Relaxed structures from a DFT study of TaCl5 adsorbed on hydroxylated monoclinic HfO2(-111), with 2.3 terminal OH, 2.3 bridging OH and 2.3 H2O per nm²

They can include metastable forms and reference structures, such as a clean host or a free molecule. Learned potentials proposed many of the starting structures, and made any amorphous part.

A slab (Cl5H24Hf36O84Ta), relaxed in r2SCAN+rVV10 with the first 54 atoms held:
150
Lattice="11.8704 0 0 -4.9449 11.0328 0 0 0 32" pbc="T T F"
H 5.781 0.335 5.001
H 0.175 4.016 5.002
H 6.436 7.677 5
H 2.74 1.61 5.149
H 3.403 8.965 5.148
O 3.085 2.509 5.249
H 2.27 3.106 5.204
H 9.008 5.277 5.155
O -2.521 6.178 5.25
H 8.532 6.772 5.204
O 3.746 9.864 5.249
H 2.93 10.46 5.204
O 6.57 0.337 5.549
O 7.226 7.679 5.548
O 0.965 4.016 5.55
H 7.351 2.435 5.778
H 1.745 6.111 5.779
H -3.86 9.795 5.774
O 7.866 3.129 6.224
O 2.26 6.805 6.224
O -3.345 10.486 6.223
O 10.631 0.476 6.784
O 5.026 4.154 6.785
O -0.58 7.831 6.784
O 4.208 0.469 6.934
O -1.397 4.146 6.936
O 4.867 7.824 6.936
Hf 9.511 2.274 7.338
Hf 3.906 5.952 7.338
Hf -1.699 9.63 7.337
Hf 3.778 2.548 7.42
Hf -1.828 6.225 7.42
Hf 4.438 9.903 7.42
O 8.237 0.675 7.487
O 2.632 4.353 7.487
O -2.974 8.031 7.483
Hf 6.253 0.118 7.598
O 1.75 1.951 7.561
Hf 0.649 3.796 7.598
O 8.016 5.628 7.565
Hf 6.913 7.473 7.598
O 2.41 9.307 7.561
Hf 0.501 0.396 7.899
Hf 6.766 4.074 7.9
Hf 1.161 7.751 7.899
O 5.815 2.093 8.199
O 0.21 5.771 8.199
O 6.476 9.449 8.198
O -0.583 2.231 8.48
O 5.682 5.909 8.48
O 0.077 9.586 8.479
O 8.479 3.11 8.806
O 2.873 6.789 8.806
O -2.731 10.466 8.805
O 3.738 2.846 9.452
O -1.872 6.523 9.457
O 4.406 10.192 9.463
O 6.617 0.16 9.835
O 1.008 3.84 9.831
O 7.282 7.533 9.856
O 0.206 0.282 10.024
O 6.465 3.972 10.023
O 0.855 7.649 10.017
Hf 5.471 1.994 10.347
Hf -0.146 5.67 10.352
Hf 6.12 9.351 10.358
O 4.205 0.418 10.595
Hf -0.269 2.29 10.615
O -1.403 4.086 10.602
O 4.87 7.766 10.601
Hf 0.389 9.646 10.63
Hf 5.995 5.98 10.651
O 9.648 1.668 10.811
Hf 8.505 3.471 10.811
O 4.048 5.365 10.828
Hf 2.906 7.172 10.809
O -1.579 9.042 10.82
Hf -2.689 10.856 10.808
Hf 8.386 0.097 11.035
Hf 2.777 3.788 11.016
Hf -2.812 7.445 11.039
O 1.764 1.806 11.378
O 8.032 5.47 11.385
O 2.424 9.162 11.37
O 1.631 5.63 11.546
O 7.223 1.932 11.565
O -3.976 9.309 11.625
O 4.511 2.931 11.92
O -1.098 6.598 11.926
O 5.195 10.24 11.963
O -0.258 2.637 12.623
O 0.388 9.986 12.64
O 6.052 6.361 12.685
O 8.82 3.533 12.939
O 3.251 7.245 12.951
O -2.364 10.944 12.967
O 8.034 0.002 13.131
O 2.402 3.675 13.129
O -3.192 7.334 13.181
Hf 1.466 1.731 13.518
Hf 7.76 5.339 13.5
Hf 2.131 9.063 13.504
Hf -3.607 9.329 13.733
Hf 7.575 1.92 13.837
Hf 1.99 5.648 13.766
O 0.894 7.486 13.817
O 0.231 0.136 13.888
O 5.57 1.405 13.918
Hf 4.471 3.251 13.907
O 6.506 3.764 13.89
O 0.006 5.081 13.876
Hf -1.133 6.893 13.961
Hf 5.138 10.621 13.975
Hf -1.275 3.503 14.102
Hf 4.963 7.186 14.19
O 6.376 8.724 14.177
Hf -0.607 10.851 14.165
O 4.034 5.274 14.319
O 9.658 1.615 14.423
O -1.631 8.937 14.447
O -2.373 5.304 14.597
O 3.903 9.034 14.559
O 3.191 1.734 14.653
O 0.401 2.689 15.177
O 1.11 9.976 15.154
O 6.663 6.044 15.284
H 1.651 10.729 15.53
H 0.915 3.396 15.608
O 7.359 1.194 15.75
O 1.706 5.391 15.807
O -0.424 6.887 16.125
O -3.652 9.765 16.076
H 0.393 6.291 16.16
H 3.602 1.048 16.32
H 8.173 1.165 16.263
H -0.083 7.778 16.279
O 5.495 10.535 16.251
H 2.487 5.434 16.37
H -2.784 10.082 16.385
H 6.457 10.572 16.399
O 3.856 0.107 16.45
H -3.779 8.911 16.551
H 5.216 9.656 16.553
Cl 4.997 3.661 16.656
Cl 4.604 7.178 16.844
H 4.634 0.073 17.021
Ta 6.548 5.517 17.066
Cl 8.256 3.989 17.185
Cl 8.005 7.258 17.767
Cl 5.786 5.398 19.284

A slab (Cl5H24Hf36O84Ta), relaxed in r2SCAN+rVV10 with the first 54 atoms held:
150
Lattice="11.8704 0 0 -4.9449 11.0328 0 0 0 32" pbc="T T F"
H 5.781 0.335 5.001
H 0.175 4.016 5.002
H 6.436 7.677 5
H 2.74 1.61 5.149
H 3.403 8.965 5.148
O 3.085 2.509 5.249
H 2.27 3.106 5.204
H 9.008 5.277 5.155
O -2.521 6.178 5.25
H 8.532 6.772 5.204
O 3.746 9.864 5.249
H 2.93 10.46 5.204
O 6.57 0.337 5.549
O 7.226 7.679 5.548
O 0.965 4.016 5.55
H 7.351 2.435 5.778
H 1.745 6.111 5.779
H -3.86 9.795 5.774
O 7.866 3.129 6.224
O 2.26 6.805 6.224
O -3.345 10.486 6.223
O 10.631 0.476 6.784
O 5.026 4.154 6.785
O -0.58 7.831 6.784
O 4.208 0.469 6.934
O -1.397 4.146 6.936
O 4.867 7.824 6.936
Hf 9.511 2.274 7.338
Hf 3.906 5.952 7.338
Hf -1.699 9.63 7.337
Hf 3.778 2.548 7.42
Hf -1.828 6.225 7.42
Hf 4.438 9.903 7.42
O 8.237 0.675 7.487
O 2.632 4.353 7.487
O -2.974 8.031 7.483
Hf 6.253 0.118 7.598
O 1.75 1.951 7.561
Hf 0.649 3.796 7.598
O 8.016 5.628 7.565
Hf 6.913 7.473 7.598
O 2.41 9.307 7.561
Hf 0.501 0.396 7.899
Hf 6.766 4.074 7.9
Hf 1.161 7.751 7.899
O 5.815 2.093 8.199
O 0.21 5.771 8.199
O 6.476 9.449 8.198
O -0.583 2.231 8.48
O 5.682 5.909 8.48
O 0.077 9.586 8.479
O 8.479 3.11 8.806
O 2.873 6.789 8.806
O -2.731 10.466 8.805
O 3.746 2.86 9.457
O -1.868 6.526 9.451
O 4.401 10.214 9.462
O 6.628 0.185 9.842
O 1.006 3.831 9.836
O 7.284 7.508 9.837
O 0.203 0.298 10.019
O 6.473 3.958 10.032
O 0.865 7.66 10.02
Hf 5.467 1.993 10.366
Hf -0.147 5.674 10.351
Hf 6.121 9.348 10.35
O 4.194 0.417 10.545
Hf -0.269 2.296 10.623
O -1.405 4.091 10.63
Hf 6.006 5.962 10.616
O 4.868 7.765 10.579
Hf 0.391 9.667 10.614
O 9.642 1.684 10.815
Hf 8.504 3.466 10.838
O 4.052 5.353 10.829
Hf 2.907 7.174 10.797
O -1.556 9.048 10.841
Hf -2.701 10.854 10.807
Hf 2.786 3.774 11.026
Hf -2.818 7.461 11.028
Hf 8.392 0.115 11.058
O 1.75 1.812 11.405
O 8.056 5.458 11.415
O 2.428 9.188 11.381
O 1.635 5.616 11.536
O 7.215 1.934 11.645
O -3.975 9.307 11.558
O -1.095 6.608 11.912
O 5.179 10.265 11.939
O 4.475 2.853 11.952
O 6.052 6.35 12.607
O 0.451 10.155 12.614
O -0.282 2.634 12.652
O 3.247 7.236 12.893
O -2.362 10.918 12.938
O 8.847 3.482 13.024
O 8.124 0.071 13.214
O 2.415 3.695 13.175
O -3.167 7.377 13.156
Hf 1.469 1.71 13.533
Hf 7.744 5.378 13.535
Hf 2.144 9.076 13.489
Hf 2.019 5.683 13.747
O 0.899 7.522 13.701
O 6.44 3.828 13.755
Hf -3.589 9.332 13.778
O 0.249 0.129 13.9
Hf 7.552 1.974 13.936
O 0.033 5.148 13.863
Hf -1.124 6.971 13.931
O 6.292 8.756 13.86
Hf 4.44 3.27 13.964
Hf 5.175 10.485 13.976
O 5.644 1.464 14.143
Hf -1.211 3.633 14.103
Hf 5.001 7.171 14.072
Hf -0.605 10.873 14.139
O 4.048 5.326 14.374
O -1.559 9.01 14.439
O 3.212 1.642 14.617
O 9.777 1.624 14.647
O -2.339 5.391 14.571
O 3.879 8.942 14.58
O 1.009 9.844 15.134
O 0.405 2.738 15.181
O 6.658 6.347 15.163
H 9.862 1.559 15.617
H 7.178 7.037 15.618
H 1.578 10.458 15.64
H 0.938 3.385 15.672
O 7.657 0.75 15.837
O 1.72 5.521 15.792
O -3.894 8.944 15.805
O -0.382 7.047 16.073
O 5.769 10.216 16.133
O 4.644 3.508 16.204
H 0.422 6.443 16.15
H -0.029 7.946 16.17
H 6.667 9.756 16.187
Cl 7.849 3.449 16.311
H 5.387 4.083 16.444
H 2.496 5.469 16.357
H -3.12 8.942 16.374
H 4.757 2.678 16.717
H 5.686 10.854 16.861
Cl 5.149 0.801 17.466
Ta 7.572 1.185 17.597
Cl 9.931 1.537 17.942
Cl 2.855 10.169 18.596
Cl 7.036 2.683 19.325

A slab (H24Hf36O84), relaxed in r2SCAN+rVV10 with the first 54 atoms held:
144
Lattice="11.8704 0 0 -4.9449 11.0328 0 0 0 28" pbc="T T F"
H 5.781 0.335 5.001
H 0.175 4.016 5.002
H 6.436 7.677 5
H 2.74 1.61 5.149
H 3.403 8.965 5.148
O 3.085 2.509 5.249
H 2.27 3.106 5.204
H 9.008 5.277 5.155
O -2.521 6.178 5.25
H 8.532 6.772 5.204
O 3.746 9.864 5.249
H 2.93 10.46 5.204
O 6.57 0.337 5.549
O 0.965 4.016 5.55
O 7.226 7.679 5.548
H 7.351 2.435 5.778
H 1.745 6.111 5.779
H -3.86 9.795 5.774
O 7.866 3.129 6.224
O 2.26 6.805 6.224
O -3.345 10.486 6.223
O 10.631 0.476 6.784
O 5.026 4.154 6.785
O -0.58 7.831 6.784
O 4.208 0.469 6.934
O -1.397 4.146 6.936
O 4.867 7.824 6.936
Hf 9.511 2.274 7.338
Hf 3.906 5.952 7.338
Hf -1.699 9.63 7.337
Hf 3.778 2.548 7.42
Hf -1.828 6.225 7.42
Hf 4.438 9.903 7.42
O 8.237 0.675 7.487
O 2.632 4.353 7.487
O -2.974 8.031 7.483
Hf 6.253 0.118 7.598
O 1.75 1.951 7.561
Hf 0.649 3.796 7.598
O 8.016 5.628 7.565
Hf 6.913 7.473 7.598
O 2.41 9.307 7.561
Hf 0.501 0.396 7.899
Hf 6.766 4.074 7.9
Hf 1.161 7.751 7.899
O 5.815 2.093 8.199
O 0.21 5.771 8.199
O 6.476 9.449 8.198
O -0.583 2.231 8.48
O 5.682 5.909 8.48
O 0.077 9.586 8.479
O 8.479 3.11 8.806
O 2.873 6.789 8.806
O -2.731 10.466 8.805
O 3.733 2.821 9.451
O -1.877 6.52 9.46
O 4.4 10.191 9.464
O 6.618 0.162 9.837
O 0.999 3.831 9.829
O 7.279 7.516 9.85
O 0.206 0.288 10.021
O 6.471 3.963 10.018
O 0.857 7.65 10.019
Hf 5.478 1.978 10.336
Hf -0.155 5.674 10.357
Hf 6.123 9.351 10.366
O 4.212 0.417 10.629
Hf -0.272 2.281 10.621
O -1.401 4.085 10.632
Hf 6.002 5.962 10.618
O 4.878 7.764 10.638
Hf 0.391 9.646 10.647
O 9.638 1.68 10.802
Hf 8.505 3.477 10.821
O 4.034 5.356 10.774
Hf 2.903 7.16 10.8
O -1.567 9.038 10.821
Hf -2.692 10.842 10.82
Hf 8.392 0.098 11.046
Hf 2.764 3.789 10.995
Hf -2.821 7.449 11.05
O 1.765 1.797 11.399
O 8.035 5.47 11.412
O 2.438 9.155 11.373
O 1.621 5.62 11.541
O 7.221 1.93 11.588
O -3.964 9.305 11.586
O 4.537 2.978 11.893
O -1.097 6.605 11.934
O 5.191 10.302 11.942
O -0.277 2.591 12.641
O 5.991 6.214 12.642
O 0.405 9.965 12.663
O 3.238 7.185 12.93
O 8.783 3.518 12.967
O -2.36 10.928 13.007
O 2.416 3.684 13.109
O -3.184 7.33 13.193
O 3.101 11.006 13.178
Hf 1.466 1.711 13.542
Hf 2.151 9.017 13.498
Hf 7.736 5.348 13.561
O 5.568 1.406 13.847
Hf 4.478 3.242 13.843
Hf 1.977 5.623 13.781
O 0.895 7.454 13.827
O 6.271 8.738 13.834
Hf -3.608 9.314 13.803
O 0.239 0.125 13.949
Hf 7.567 1.917 13.852
O -0.01 5.067 13.873
Hf -1.137 6.884 13.97
Hf 5.146 10.575 13.981
Hf -1.289 3.477 14.109
O 6.496 3.775 14.068
Hf 5.004 7.154 14.09
Hf -0.59 10.831 14.209
O 9.613 1.608 14.497
O 4.024 5.25 14.474
O -1.578 8.946 14.486
O 9.488 5.284 14.642
O 3.898 8.945 14.64
O 3.211 1.773 14.654
O 1.156 9.888 15.136
O 0.401 2.701 15.178
O 6.669 6.375 15.187
H 0.903 3.42 15.602
H 7.187 7.094 15.596
H 1.696 10.583 15.567
O 7.213 1.298 15.83
O 1.657 5.355 15.829
O -3.959 8.991 15.842
O -0.439 6.911 16.145
H 0.366 6.306 16.19
H 6.611 9.849 16.196
O 5.715 10.325 16.181
H -0.087 7.807 16.251
O 4.57 0.488 16.428
H 5.489 0.855 16.447
H 3.978 1.257 16.371
H 7.996 1.322 16.389
H 2.459 5.36 16.359
H -3.174 9.003 16.398
H 5.084 9.703 16.56
